Relaxed structures: Ca3TaN3

In Ca3TaN3, every Ca atom was replaced by Mg, Sr or Ba. Each began in the structure of Ca3TaN3, and the atoms and the lattice relaxed within its symmetry.

Sr3TaN3 (Cmcm), relaxed in PBEsol:
{"group": "Cmcm", "cell": {"a": 9.048, "b": 11.09, "c": 5.466}, "sites": [["N", "4c", 0, 0.1295, 0.25], ["N", "8g", 0.1944, 0.3788, 0.25], ["Sr", "4c", 0, 0.1084, 0.75], ["Sr", "8g", 0.2119, 0.3875, 0.75], ["Ta", "4c", 0, 0.3045, 0.25]]}

Sr3TaN3 (Cmcm), held on the lattice of Ca3TaN3, relaxed in r2SCAN:
{"group": "Cmcm", "cell": {"a": 8.744, "b": 10.636, "c": 5.137}, "sites": [["N", "4c", 0, 0.129, 0.25], ["N", "8g", 0.2017, 0.3796, 0.25], ["Sr", "4c", 0, 0.1083, 0.75], ["Sr", "8g", 0.2114, 0.3847, 0.75], ["Ta", "4c", 0, 0.308, 0.25]]}

Sr3TaN3 (Cmcm), held on the lattice of Ca3TaN3, relaxed in PBEsol:
{"group": "Cmcm", "cell": {"a": 8.694, "b": 10.548, "c": 5.098}, "sites": [["N", "4c", 0, 0.1292, 0.25], ["N", "8g", 0.2033, 0.3799, 0.25], ["Sr", "4c", 0, 0.1088, 0.75], ["Sr", "8g", 0.2111, 0.3845, 0.75], ["Ta", "4c", 0, 0.3091, 0.25]]}
